Relaxed structures from a DFT study of Sn on Te's site in free-standing monolayer 2H-MoTe2

They can include metastable forms and reference structures, such as a clean host or a free molecule. Learned potentials proposed many of the starting structures, and made any amorphous part.

A slab (Mo36SnTe71, charge +1, net moment 3 μB), relaxed in r2SCAN+rVV10:
108
Lattice="21.2375 0 0 -10.6187 18.3922 0 0 0 20" pbc="T T F"
Te 0.004 2.049 8.137
Te 3.544 2.052 8.145
Te 17.7 2.053 8.147
Te -1.775 5.113 8.141
Te 1.784 5.112 8.146
Te -8.854 17.363 8.145
Te 7.079 2.046 8.171
Te 10.62 2.043 8.175
Te 14.162 2.046 8.17
Te 5.309 5.106 8.184
Te 8.849 5.108 8.167
Te 12.389 5.108 8.165
Te 15.933 5.109 8.178
Te -3.543 8.176 8.166
Te 0.003 8.164 8.186
Te 3.545 8.174 8.173
Te 7.079 8.173 8.17
Te 10.617 8.173 8.168
Te 14.156 8.174 8.164
Te -5.314 11.24 8.173
Te -1.771 11.239 8.167
Te 1.772 11.239 8.171
Te 5.312 11.239 8.18
Te 8.847 11.239 8.171
Te 12.384 11.239 8.167
Te -7.085 14.303 8.169
Te -3.545 14.307 8.168
Te 0.001 14.306 8.176
Te 3.545 14.307 8.173
Te 7.083 14.304 8.176
Te 10.617 14.307 8.184
Te -5.324 17.378 8.189
Te -1.772 17.372 8.169
Te 1.776 17.372 8.171
Te 5.327 17.378 8.192
Te 8.856 17.366 8.15
Mo 0.004 0.021 9.929
Mo -1.751 3.065 9.928
Mo 1.76 3.062 9.93
Mo 3.493 0.027 9.965
Mo 7.081 0.008 9.968
Mo 14.16 0.01 9.97
Mo 17.746 0.029 9.968
Mo 5.299 3.053 9.97
Mo 8.844 3.068 9.968
Mo 12.397 3.068 9.966
Mo 15.943 3.057 9.966
Mo -3.523 6.13 9.964
Mo 0.003 6.083 9.963
Mo 3.529 6.128 9.971
Mo 7.086 6.132 9.968
Mo 10.62 6.127 9.962
Mo 14.155 6.133 9.962
Mo -1.779 9.195 9.966
Mo 1.78 9.195 9.969
Mo 5.311 9.189 9.972
Mo 8.847 9.196 9.965
Mo 12.389 9.196 9.961
Mo 15.925 9.189 9.964
Mo -3.539 12.263 9.964
Mo -0.001 12.255 9.966
Mo 3.537 12.264 9.97
Mo 7.086 12.265 9.973
Mo 10.617 12.256 9.968
Mo 14.149 12.263 9.966
Mo -8.846 15.341 9.969
Mo -5.32 15.319 9.968
Mo -1.778 15.33 9.965
Mo 1.777 15.33 9.968
Mo 5.318 15.322 9.974
Mo 8.847 15.343 9.972
Mo 0.001 18.387 9.966
Te -0.001 8.159 11.747
Te -5.328 17.379 11.746
Te 3.514 2.044 11.771
Te 7.078 2.043 11.768
Te 10.621 2.043 11.757
Te 14.165 2.048 11.766
Te 17.728 2.051 11.768
Te -1.756 5.094 11.767
Te 1.76 5.091 11.769
Te 5.314 5.108 11.759
Te 8.854 5.109 11.764
Te 12.39 5.11 11.761
Te 15.93 5.113 11.753
Te -3.541 8.174 11.764
Te 3.54 8.173 11.77
Te 7.083 8.173 11.766
Te 10.62 8.172 11.756
Te 14.156 8.174 11.76
Te -5.312 11.238 11.756
Te -1.772 11.239 11.762
Te 1.768 11.239 11.766
Te 5.31 11.239 11.763
Te 8.85 11.236 11.767
Te 12.387 11.235 11.763
Te -7.084 14.304 11.768
Te -3.544 14.306 11.763
Te -0.002 14.306 11.757
Te 3.542 14.307 11.768
Te 7.084 14.308 11.772
Te 10.619 14.303 11.759
Te -8.862 17.391 11.769
Te -1.772 17.37 11.764
Te 1.774 17.372 11.765
Te 5.329 17.382 11.752
Te 8.867 17.396 11.77
Sn 0.004 2.048 11.863

A slab (Mo36SnTe71, charge +1, net moment 1 μB), relaxed in HSE06:
108
Lattice="21.0747 0 0 -10.5374 18.2512 0 0 0 20" pbc="T T F"
Te 0.008 2.037 7.905
Te 3.522 2.044 8.025
Te 17.564 2.048 8.025
Te 1.773 5.063 8.035
Te 8.805 17.239 8.037
Te 7.032 2.033 8.088
Te 10.539 2.032 8.105
Te 14.047 2.036 8.087
Te -1.76 5.03 8.071
Te 5.28 5.075 8.089
Te 8.788 5.075 8.099
Te 12.293 5.075 8.102
Te 15.802 5.068 8.099
Te -3.517 8.097 8.104
Te -0.001 8.099 8.095
Te 3.52 8.111 8.091
Te 7.032 8.116 8.102
Te 10.541 8.115 8.114
Te 14.049 8.112 8.113
Te -5.276 11.15 8.119
Te -1.762 11.145 8.104
Te 1.756 11.148 8.097
Te 5.275 11.153 8.108
Te 8.786 11.153 8.106
Te 12.292 11.155 8.114
Te -7.039 14.2 8.105
Te -3.521 14.193 8.103
Te -0.004 14.191 8.105
Te 3.513 14.191 8.092
Te 7.034 14.192 8.092
Te 10.535 14.197 8.102
Te -5.276 17.241 8.095
Te -1.759 17.237 8.095
Te 1.753 17.237 8.09
Te 5.271 17.239 8.09
Te -8.818 17.258 8.073
Mo 3.472 0.044 9.845
Mo 17.623 0.042 9.829
Mo -0.068 0.157 9.789
Mo 19.393 2.9 9.786
Mo 1.704 2.99 9.774
Mo 0.012 6.028 9.848
Mo 7.019 0.012 9.878
Mo 14.05 0.013 9.873
Mo 5.249 3.036 9.861
Mo 8.775 3.049 9.887
Mo 12.305 3.049 9.889
Mo 15.838 3.023 9.868
Mo 17.573 6.049 9.877
Mo 3.503 6.065 9.863
Mo 7.031 6.086 9.886
Mo 10.54 6.082 9.897
Mo 14.049 6.077 9.895
Mo -1.758 9.107 9.887
Mo 1.762 9.111 9.88
Mo 5.271 9.116 9.89
Mo 8.781 9.13 9.898
Mo 12.296 9.128 9.904
Mo 15.809 9.111 9.901
Mo -3.513 12.166 9.896
Mo -0.001 12.155 9.888
Mo 3.511 12.168 9.887
Mo 7.037 12.176 9.892
Mo 10.532 12.174 9.898
Mo 14.039 12.179 9.902
Mo -5.284 15.216 9.887
Mo -1.766 15.214 9.887
Mo 1.764 15.213 9.882
Mo 5.28 15.205 9.875
Mo 12.271 15.241 9.88
Mo 8.785 15.25 9.873
Mo 0 18.248 9.884
Te 3.447 2.042 11.638
Te 17.63 2.008 11.649
Te -1.707 4.959 11.612
Te 1.735 4.991 11.629
Te 0.005 8.066 11.65
Te -8.843 17.341 11.615
Te -5.303 17.264 11.647
Te 5.304 17.26 11.628
Te 8.801 17.321 11.643
Te 7.004 2.035 11.665
Te 10.538 2.028 11.67
Te 14.07 2.027 11.667
Te 5.261 5.062 11.656
Te 8.779 5.069 11.682
Te 12.295 5.066 11.687
Te 15.816 5.05 11.669
Te -3.499 8.077 11.677
Te 3.507 8.086 11.667
Te 7.023 8.108 11.683
Te 10.536 8.111 11.687
Te 14.053 8.105 11.69
Te -1.755 11.139 11.678
Te 1.757 11.14 11.673
Te -5.271 11.152 11.683
Te 5.27 11.153 11.672
Te 8.78 11.158 11.689
Te 12.29 11.161 11.691
Te -7.046 14.226 11.679
Te -3.522 14.203 11.677
Te 0.001 14.195 11.667
Te 3.52 14.2 11.67
Te 7.036 14.217 11.67
Te 10.528 14.217 11.674
Te -1.765 17.244 11.672
Te 1.764 17.241 11.669
Sn -0.006 2.033 12.095

A slab (Mo36SnTe71, charge +1, net moment 3 μB), relaxed in HSE06:
108
Lattice="21.0747 0 0 -10.5374 18.2512 0 0 0 20" pbc="T T F"
Te 0 2.03 8.135
Te 3.522 2.037 8.148
Te 17.554 2.038 8.15
Te -1.768 5.074 8.15
Te 1.769 5.075 8.148
Te -8.784 17.226 8.149
Te 8.785 17.227 8.148
Te 7.03 2.034 8.187
Te 10.538 2.033 8.202
Te 14.046 2.034 8.188
Te 5.274 5.073 8.197
Te 8.785 5.074 8.194
Te 12.292 5.074 8.196
Te 15.802 5.073 8.199
Te -3.519 8.114 8.189
Te 0 8.103 8.201
Te 3.52 8.114 8.186
Te 7.03 8.114 8.194
Te 10.539 8.113 8.203
Te 14.047 8.113 8.196
Te -5.271 11.152 8.203
Te -1.758 11.153 8.19
Te 1.758 11.153 8.189
Te 5.273 11.153 8.2
Te 8.784 11.15 8.194
Te 12.293 11.15 8.195
Te -7.026 14.19 8.188
Te -3.514 14.195 8.19
Te 0 14.196 8.199
Te 3.515 14.196 8.188
Te 7.028 14.19 8.186
Te 10.538 14.191 8.197
Te -5.276 17.243 8.201
Te -1.756 17.24 8.19
Te 1.757 17.24 8.189
Te 5.277 17.243 8.2
Mo 0.001 0.017 9.921
Mo -1.743 3.036 9.922
Mo 1.745 3.037 9.921
Mo 3.468 0.027 9.962
Mo 7.028 0.012 9.977
Mo 14.048 0.012 9.977
Mo 17.607 0.027 9.962
Mo 5.257 3.032 9.972
Mo 8.774 3.05 9.985
Mo 12.302 3.049 9.986
Mo 15.818 3.032 9.973
Mo 0.001 6.033 9.963
Mo -3.497 6.08 9.974
Mo 3.499 6.08 9.971
Mo 7.032 6.088 9.984
Mo 10.538 6.082 9.989
Mo 14.045 6.088 9.986
Mo -1.766 9.123 9.978
Mo 1.768 9.123 9.977
Mo 5.271 9.117 9.983
Mo 8.779 9.128 9.988
Mo 12.297 9.128 9.989
Mo 15.805 9.117 9.986
Mo -3.508 12.17 9.983
Mo 0.001 12.159 9.98
Mo 3.51 12.17 9.981
Mo 7.035 12.172 9.983
Mo 10.538 12.162 9.984
Mo 14.041 12.172 9.986
Mo -8.777 15.226 9.972
Mo -5.277 15.203 9.978
Mo -1.764 15.215 9.981
Mo 1.765 15.215 9.98
Mo 5.277 15.203 9.976
Mo 8.779 15.226 9.971
Mo 0 18.248 9.982
Te 0.001 8.091 11.744
Te -5.287 17.25 11.744
Te 5.288 17.249 11.743
Te 3.486 2.029 11.759
Te 7.017 2.031 11.77
Te 10.538 2.03 11.767
Te 14.059 2.031 11.771
Te 17.59 2.028 11.76
Te -1.742 5.048 11.76
Te 1.744 5.048 11.759
Te 5.267 5.069 11.757
Te 8.781 5.072 11.778
Te 12.295 5.071 11.779
Te 15.81 5.069 11.759
Te -3.509 8.104 11.772
Te 3.512 8.105 11.77
Te 7.026 8.112 11.777
Te 10.538 8.113 11.775
Te 14.05 8.112 11.78
Te -1.755 11.15 11.771
Te 1.757 11.149 11.769
Te -5.269 11.154 11.768
Te 5.27 11.154 11.765
Te 8.782 11.155 11.777
Te 12.293 11.155 11.778
Te -7.031 14.203 11.771
Te -3.516 14.199 11.771
Te 0.001 14.197 11.761
Te 3.518 14.199 11.769
Te 7.031 14.202 11.769
Te 10.538 14.2 11.757
Te -1.76 17.241 11.771
Te 1.761 17.24 11.77
Te -8.794 17.262 11.759
Te 8.795 17.262 11.759
Sn 0.003 2.028 11.865

A slab (Mo36SnTe71, charge +1, net moment 1 μB), relaxed in HSE06:
108
Lattice="21.0747 0 0 -10.5374 18.2512 0 0 0 20" pbc="T T F"
Te 0.001 2.04 7.906
Te 3.521 2.047 8.02
Te 17.555 2.048 8.021
Te 7.032 2.035 8.092
Te 10.537 2.031 8.111
Te 14.043 2.035 8.092
Te -1.766 5.045 8.059
Te 1.767 5.047 8.058
Te 5.279 5.072 8.098
Te 8.786 5.075 8.105
Te 12.289 5.075 8.105
Te 15.796 5.072 8.098
Te -3.518 8.104 8.102
Te 0 8.098 8.1
Te 3.518 8.104 8.102
Te 7.029 8.114 8.113
Te 10.537 8.116 8.12
Te 14.046 8.114 8.113
Te -1.759 11.146 8.107
Te 1.759 11.146 8.107
Te -5.274 11.152 8.119
Te 5.275 11.152 8.12
Te 8.784 11.154 8.113
Te 12.291 11.154 8.113
Te -7.035 14.196 8.1
Te -3.516 14.191 8.103
Te 0 14.19 8.113
Te 3.516 14.191 8.103
Te 7.035 14.196 8.1
Te 10.537 14.198 8.104
Te -8.81 17.249 8.054
Te -5.271 17.241 8.097
Te -1.754 17.236 8.097
Te 1.755 17.236 8.097
Te 5.271 17.241 8.097
Te 8.81 17.249 8.053
Mo 3.462 0.048 9.837
Mo 17.613 0.048 9.837
Mo -0.002 0.159 9.786
Mo 1.703 2.938 9.78
Mo 19.373 2.935 9.781
Mo 7.025 0.013 9.88
Mo 14.05 0.013 9.88
Mo 5.243 3.027 9.867
Mo 8.773 3.05 9.893
Mo 12.302 3.05 9.893
Mo 15.832 3.027 9.867
Mo 0 6.029 9.852
Mo 3.505 6.057 9.874
Mo 7.031 6.081 9.896
Mo 10.538 6.082 9.902
Mo 14.044 6.081 9.896
Mo 17.57 6.057 9.874
Mo -1.759 9.107 9.89
Mo 1.759 9.108 9.89
Mo 5.268 9.114 9.901
Mo 8.779 9.131 9.906
Mo 12.296 9.131 9.906
Mo 15.807 9.114 9.901
Mo -3.511 12.167 9.897
Mo 0 12.154 9.896
Mo 3.511 12.167 9.898
Mo 7.038 12.179 9.901
Mo 10.537 12.174 9.901
Mo 14.037 12.179 9.901
Mo -8.793 15.248 9.877
Mo -5.282 15.21 9.884
Mo -1.765 15.214 9.891
Mo 1.765 15.214 9.891
Mo 5.282 15.21 9.884
Mo 8.792 15.248 9.877
Mo 0 18.246 9.89
Te 3.449 2.025 11.65
Te -1.724 4.971 11.62
Te 1.725 4.972 11.621
Te -8.822 17.334 11.627
Te -5.305 17.264 11.638
Te 5.305 17.264 11.638
Te 8.821 17.333 11.627
Te 7.004 2.031 11.67
Te 10.537 2.028 11.674
Te 14.071 2.031 11.67
Te 17.626 2.024 11.65
Te 5.262 5.055 11.665
Te 8.78 5.068 11.691
Te 12.295 5.068 11.691
Te 15.813 5.054 11.666
Te -3.503 8.08 11.678
Te 0 8.064 11.656
Te 3.503 8.08 11.678
Te 7.022 8.107 11.692
Te 10.537 8.113 11.691
Te 14.052 8.107 11.691
Te -1.757 11.138 11.682
Te 1.757 11.138 11.682
Te -5.271 11.154 11.682
Te 5.271 11.154 11.682
Te 8.783 11.161 11.695
Te 12.292 11.161 11.695
Te -7.042 14.224 11.678
Te -3.522 14.202 11.68
Te 0 14.195 11.673
Te 3.522 14.202 11.68
Te 7.042 14.224 11.678
Te 10.537 14.22 11.673
Te -1.765 17.243 11.677
Te 1.765 17.243 11.677
Sn 0.001 2.046 12.094

A slab (Mo36SnTe71), relaxed in HSE06:
108
Lattice="21.0747 0 0 -10.5374 18.2512 0 0 0 20" pbc="T T F"
Te 3.569 2.025 8.158
Te 7.054 2.022 8.196
Te 10.538 2.026 8.247
Te 14.023 2.022 8.196
Te 17.507 2.025 8.159
Te -1.781 5.119 8.158
Te 1.782 5.119 8.158
Te 8.784 5.071 8.211
Te 12.292 5.071 8.211
Te -3.521 8.138 8.196
Te 3.522 8.138 8.196
Te 7.028 8.113 8.212
Te 10.538 8.112 8.248
Te 14.048 8.113 8.212
Te -5.266 11.154 8.247
Te -1.753 11.158 8.206
Te 1.755 11.159 8.206
Te 5.268 11.154 8.247
Te 8.782 11.151 8.212
Te 12.294 11.151 8.212
Te -7.005 14.174 8.197
Te -3.506 14.194 8.207
Te 0.001 14.195 8.242
Te 3.508 14.194 8.207
Te 7.007 14.174 8.197
Te -8.75 17.19 8.159
Te -1.752 17.233 8.206
Te 1.753 17.233 8.207
Te 8.751 17.19 8.159
Te 5.262 5.066 8.275
Te 15.814 5.065 8.275
Te 0.001 8.098 8.273
Te 10.538 14.204 8.276
Te -5.279 17.243 8.273
Te 5.281 17.244 8.273
Te 0.001 2.027 8.462
Mo 3.436 0.045 10.005
Mo 7.07 0.025 10.008
Mo 14.006 0.025 10.008
Mo 17.641 0.045 10.005
Mo 5.296 2.962 10.006
Mo 15.78 2.962 10.006
Mo 8.763 3.055 10.011
Mo 12.314 3.055 10.011
Mo 1.996 3.179 9.99
Mo 19.08 3.18 9.991
Mo 0.001 5.993 10.005
Mo -3.456 6.146 10.006
Mo 3.457 6.146 10.006
Mo 7.059 6.103 10.011
Mo 10.538 6.057 10.012
Mo 14.017 6.103 10.011
Mo 5.271 9.102 10.011
Mo 8.759 9.139 10.012
Mo 12.317 9.139 10.012
Mo 15.805 9.102 10.011
Mo -1.799 9.151 10.008
Mo 1.801 9.151 10.008
Mo 0.001 12.143 10.008
Mo 10.538 12.129 10.011
Mo -3.483 12.183 10.009
Mo 3.485 12.183 10.009
Mo 7.046 12.178 10.012
Mo 14.03 12.178 10.011
Mo -8.697 15.226 10.006
Mo -5.267 15.158 10.008
Mo -1.777 15.221 10.008
Mo 1.778 15.221 10.008
Mo 5.269 15.158 10.008
Mo 8.699 15.226 10.006
Mo 10.538 17.974 9.991
Mo 0.001 18.218 10.009
Sn 0.001 2.027 11.354
Te 5.261 5.065 11.74
Te 15.815 5.065 11.74
Te 0.001 8.096 11.739
Te 10.538 14.206 11.741
Te -5.28 17.244 11.739
Te 5.282 17.244 11.74
Te 3.552 2.026 11.841
Te 7.048 2.021 11.821
Te 10.538 2.024 11.774
Te 14.028 2.021 11.822
Te 17.525 2.026 11.842
Te -1.773 5.103 11.841
Te 1.774 5.103 11.841
Te 8.783 5.07 11.811
Te 12.293 5.07 11.811
Te -3.517 8.135 11.822
Te 3.518 8.134 11.822
Te 7.027 8.112 11.811
Te 10.538 8.111 11.777
Te 14.049 8.112 11.811
Te -5.265 11.155 11.774
Te -1.753 11.157 11.81
Te 1.754 11.157 11.81
Te 5.266 11.155 11.775
Te 8.782 11.152 11.812
Te 12.294 11.152 11.812
Te -7.006 14.179 11.822
Te -3.506 14.195 11.81
Te 0.001 14.195 11.774
Te 3.508 14.195 11.811
Te 7.008 14.179 11.822
Te -8.76 17.205 11.842
Te -1.753 17.232 11.81
Te 1.755 17.232 11.81
Te 8.761 17.205 11.842

A slab (Mo36SnTe71, net moment 2 μB), relaxed in HSE06:
108
Lattice="21.0747 0 0 -10.5374 18.2512 0 0 0 20" pbc="T T F"
Te 0 2.028 7.97
Te 3.514 2.035 8.066
Te 7.027 2.031 8.118
Te 10.537 2.03 8.132
Te 14.048 2.031 8.118
Te 17.561 2.035 8.067
Te -1.763 5.067 8.066
Te 1.764 5.068 8.066
Te 5.271 5.072 8.117
Te 8.783 5.071 8.13
Te 12.292 5.071 8.13
Te 15.803 5.071 8.117
Te -3.516 8.112 8.118
Te 0 8.113 8.113
Te 3.516 8.112 8.118
Te 7.027 8.113 8.13
Te 10.537 8.112 8.136
Te 14.048 8.112 8.13
Te -5.271 11.152 8.132
Te -1.757 11.155 8.122
Te 1.757 11.155 8.123
Te 5.27 11.152 8.132
Te 8.781 11.152 8.13
Te 12.293 11.152 8.13
Te -7.027 14.192 8.118
Te -3.512 14.194 8.122
Te 0 14.196 8.129
Te 3.512 14.194 8.123
Te 7.027 14.192 8.118
Te 10.537 14.192 8.117
Te -8.787 17.232 8.066
Te -5.268 17.237 8.113
Te -1.755 17.238 8.122
Te 1.755 17.238 8.122
Te 5.268 17.237 8.113
Te 8.787 17.232 8.066
Mo 0 0.077 9.805
Mo -1.69 3.004 9.806
Mo 1.691 3.004 9.805
Mo 3.484 0.016 9.868
Mo 7.021 0.004 9.903
Mo 14.053 0.004 9.903
Mo 17.591 0.016 9.868
Mo 5.248 3.037 9.889
Mo 8.774 3.044 9.915
Mo 12.301 3.044 9.915
Mo 15.827 3.037 9.89
Mo -3.498 6.068 9.89
Mo 0 6.051 9.869
Mo 3.498 6.068 9.889
Mo 7.023 6.083 9.914
Mo 10.537 6.082 9.921
Mo 14.052 6.083 9.914
Mo -5.267 9.119 9.915
Mo -1.758 9.121 9.903
Mo 1.758 9.12 9.903
Mo 5.266 9.119 9.915
Mo 8.779 9.127 9.921
Mo 12.295 9.127 9.921
Mo -7.03 12.173 9.915
Mo -3.51 12.169 9.913
Mo 0 12.163 9.912
Mo 3.511 12.169 9.913
Mo 7.03 12.173 9.915
Mo 10.537 12.17 9.914
Mo -8.788 15.23 9.889
Mo -5.274 15.211 9.903
Mo -1.76 15.212 9.912
Mo 1.76 15.212 9.912
Mo 5.274 15.211 9.903
Mo 8.788 15.23 9.89
Mo 0 18.249 9.913
Te 3.437 2.03 11.652
Te 7 2.03 11.69
Te 10.537 2.028 11.698
Te 14.075 2.03 11.69
Te 17.638 2.03 11.653
Te -1.72 5.003 11.653
Te 1.72 5.003 11.652
Te 5.251 5.06 11.683
Te 8.775 5.068 11.705
Te 12.299 5.068 11.705
Te 15.824 5.06 11.684
Te -3.501 8.089 11.69
Te 0 8.079 11.671
Te 3.501 8.089 11.69
Te 7.02 8.108 11.705
Te 10.537 8.112 11.707
Te 14.055 8.108 11.705
Te -1.756 11.145 11.697
Te 1.755 11.145 11.697
Te -5.269 11.154 11.699
Te 5.268 11.154 11.699
Te 8.782 11.16 11.705
Te 12.293 11.16 11.705
Te -7.039 14.217 11.69
Te -3.52 14.201 11.697
Te 0 14.196 11.696
Te 3.52 14.201 11.697
Te 7.039 14.217 11.69
Te 10.537 14.216 11.684
Te -1.764 17.241 11.697
Te 1.764 17.241 11.697
Te -8.821 17.301 11.652
Te -5.297 17.254 11.67
Te 5.297 17.253 11.671
Te 8.821 17.302 11.652
Sn 0.001 2.025 12.03

A slab (Mo36SnTe71), relaxed in HSE06:
108
Lattice="21.0747 0 0 -10.5374 18.2512 0 0 0 20" pbc="T T F"
Te 0.004 2.032 7.96
Te 17.545 2.029 8.032
Te 8.772 17.22 8.031
Te 3.527 2.045 8.073
Te 7.03 2.033 8.117
Te 10.539 2.03 8.121
Te 14.042 2.032 8.106
Te -1.736 5.008 8.127
Te 1.779 5.071 8.076
Te 5.29 5.082 8.099
Te 8.794 5.076 8.122
Te 12.3 5.075 8.124
Te 15.815 5.062 8.121
Te -3.507 8.091 8.13
Te 0.002 8.101 8.111
Te 3.519 8.113 8.117
Te 7.036 8.12 8.122
Te 10.549 8.118 8.133
Te 14.058 8.11 8.141
Te -1.764 11.142 8.132
Te 1.751 11.148 8.118
Te -5.274 11.151 8.141
Te 5.271 11.152 8.121
Te 8.788 11.156 8.124
Te 12.296 11.162 8.141
Te -7.041 14.211 8.13
Te -3.526 14.194 8.132
Te -0.012 14.188 8.121
Te 3.501 14.185 8.107
Te 7.023 14.186 8.106
Te 10.535 14.207 8.121
Te -5.275 17.243 8.108
Te -1.762 17.235 8.116
Te 1.742 17.232 8.107
Te 5.251 17.227 8.098
Te -8.825 17.288 8.128
Mo 17.598 0.021 9.842
Mo 20.902 0.131 9.809
Mo 19.344 2.831 9.811
Mo 1.715 3.012 9.828
Mo 7.018 0.001 9.9
Mo 14.038 0.003 9.886
Mo 3.524 0.058 9.879
Mo 8.785 3.047 9.906
Mo 12.301 3.045 9.906
Mo 15.836 3.01 9.886
Mo 5.263 3.062 9.886
Mo 17.573 6.049 9.903
Mo 0.052 6.062 9.882
Mo 3.529 6.069 9.886
Mo 7.035 6.089 9.905
Mo 10.547 6.086 9.916
Mo 14.058 6.069 9.917
Mo -5.256 9.115 9.926
Mo -1.749 9.103 9.913
Mo 1.754 9.118 9.901
Mo 5.274 9.125 9.907
Mo 8.788 9.133 9.916
Mo 12.3 9.129 9.925
Mo -7.028 12.185 9.925
Mo -3.517 12.165 9.92
Mo -0.001 12.16 9.91
Mo 3.508 12.166 9.903
Mo 7.031 12.171 9.906
Mo 10.528 12.182 9.917
Mo -5.285 15.228 9.912
Mo -1.763 15.212 9.909
Mo 1.753 15.207 9.899
Mo 5.265 15.198 9.886
Mo 12.268 15.237 9.902
Mo 8.768 15.251 9.886
Mo -0.004 18.248 9.902
Te -1.692 4.93 11.607
Te 5.286 17.247 11.642
Te -8.869 17.366 11.603
Te 7.009 2.036 11.68
Te 10.539 2.026 11.69
Te 14.066 2.02 11.68
Te 17.61 1.976 11.682
Te 3.47 2.059 11.666
Te 1.763 5.013 11.664
Te 15.827 5.037 11.69
Te 5.274 5.072 11.686
Te 8.785 5.071 11.697
Te 12.301 5.063 11.704
Te -3.491 8.072 11.702
Te 0.01 8.078 11.687
Te 3.511 8.093 11.682
Te 7.027 8.114 11.698
Te 10.541 8.114 11.706
Te 14.06 8.101 11.707
Te -1.754 11.139 11.698
Te 1.757 11.143 11.693
Te -5.27 11.154 11.708
Te 5.268 11.156 11.691
Te 8.779 11.163 11.704
Te 12.289 11.168 11.706
Te -7.049 14.236 11.701
Te -3.524 14.205 11.697
Te -0.002 14.194 11.691
Te 3.512 14.197 11.685
Te 7.026 14.213 11.68
Te 10.519 14.23 11.69
Te -1.765 17.243 11.692
Te 1.757 17.236 11.684
Te -5.292 17.263 11.686
Te 8.761 17.305 11.681
Sn 0.052 2.058 12.04

A slab (Mo36SnTe71), relaxed in HSE06:
108
Lattice="21.0747 0 0 -10.5374 18.2512 0 0 0 20" pbc="T T F"
Te -0.001 2.023 7.982
Te 8.78 17.224 8.05
Te 3.506 2.038 8.076
Te 7.023 2.032 8.121
Te 10.537 2.03 8.133
Te 14.051 2.031 8.12
Te 17.567 2.037 8.073
Te -1.758 5.067 8.072
Te 1.761 5.066 8.074
Te 5.271 5.068 8.117
Te 8.782 5.069 8.129
Te 12.293 5.069 8.128
Te 15.805 5.068 8.116
Te -3.515 8.109 8.114
Te 0.001 8.119 8.101
Te 3.516 8.108 8.116
Te 7.026 8.108 8.126
Te 10.537 8.109 8.131
Te 14.049 8.109 8.125
Te 5.269 11.15 8.125
Te 8.78 11.148 8.121
Te 12.294 11.149 8.12
Te -5.269 11.151 8.123
Te -1.757 11.156 8.115
Te 1.757 11.156 8.116
Te -7.023 14.189 8.107
Te -3.512 14.196 8.116
Te 0 14.198 8.123
Te 3.511 14.196 8.117
Te 7.021 14.188 8.108
Te 10.536 14.191 8.111
Te -8.782 17.227 8.051
Te -5.272 17.24 8.115
Te -1.756 17.24 8.121
Te 1.755 17.24 8.121
Te 5.271 17.239 8.116
Mo -0.004 0.042 9.795
Mo -1.682 3.007 9.817
Mo 1.678 3.008 9.821
Mo 3.477 0.021 9.869
Mo 7.02 0.003 9.904
Mo 14.053 0.004 9.903
Mo 17.6 0.021 9.869
Mo 5.244 3.039 9.895
Mo 8.774 3.043 9.916
Mo 12.302 3.043 9.916
Mo 15.831 3.037 9.893
Mo -3.499 6.069 9.889
Mo 0.003 6.071 9.867
Mo 3.502 6.067 9.891
Mo 7.023 6.081 9.913
Mo 10.538 6.081 9.918
Mo 14.053 6.081 9.911
Mo -5.266 9.119 9.908
Mo -1.756 9.123 9.896
Mo 1.756 9.123 9.897
Mo 5.267 9.119 9.91
Mo 8.779 9.126 9.914
Mo 12.296 9.126 9.913
Mo -3.511 12.17 9.905
Mo 0 12.165 9.905
Mo 3.51 12.169 9.906
Mo 7.029 12.17 9.907
Mo 10.537 12.166 9.903
Mo 14.045 12.171 9.906
Mo -8.78 15.227 9.879
Mo -5.277 15.207 9.897
Mo -1.761 15.213 9.908
Mo 1.76 15.213 9.908
Mo 5.275 15.206 9.899
Mo 8.778 15.227 9.88
Mo 0 18.248 9.913
Te 3.435 2.029 11.66
Te 6.999 2.028 11.692
Te 10.538 2.027 11.699
Te 14.076 2.028 11.691
Te 17.64 2.029 11.659
Te -1.713 5.016 11.652
Te 1.715 5.017 11.655
Te 5.253 5.061 11.688
Te 8.777 5.068 11.705
Te 12.3 5.068 11.704
Te 15.825 5.061 11.685
Te -3.5 8.092 11.684
Te 0 8.092 11.671
Te 3.501 8.092 11.686
Te 7.021 8.109 11.701
Te 10.538 8.113 11.701
Te 14.056 8.109 11.699
Te -1.756 11.147 11.689
Te 1.755 11.147 11.69
Te -5.269 11.154 11.69
Te 5.268 11.154 11.692
Te 8.782 11.159 11.697
Te 12.293 11.159 11.696
Te -7.039 14.211 11.684
Te -3.521 14.2 11.691
Te -0.001 14.195 11.691
Te 3.519 14.199 11.692
Te 7.037 14.211 11.685
Te 10.537 14.214 11.669
Te -1.765 17.239 11.697
Te 1.764 17.239 11.696
Te -8.825 17.29 11.65
Te -5.301 17.25 11.667
Te 5.3 17.251 11.666
Te 8.823 17.29 11.653
Sn 0.005 2.072 12.018
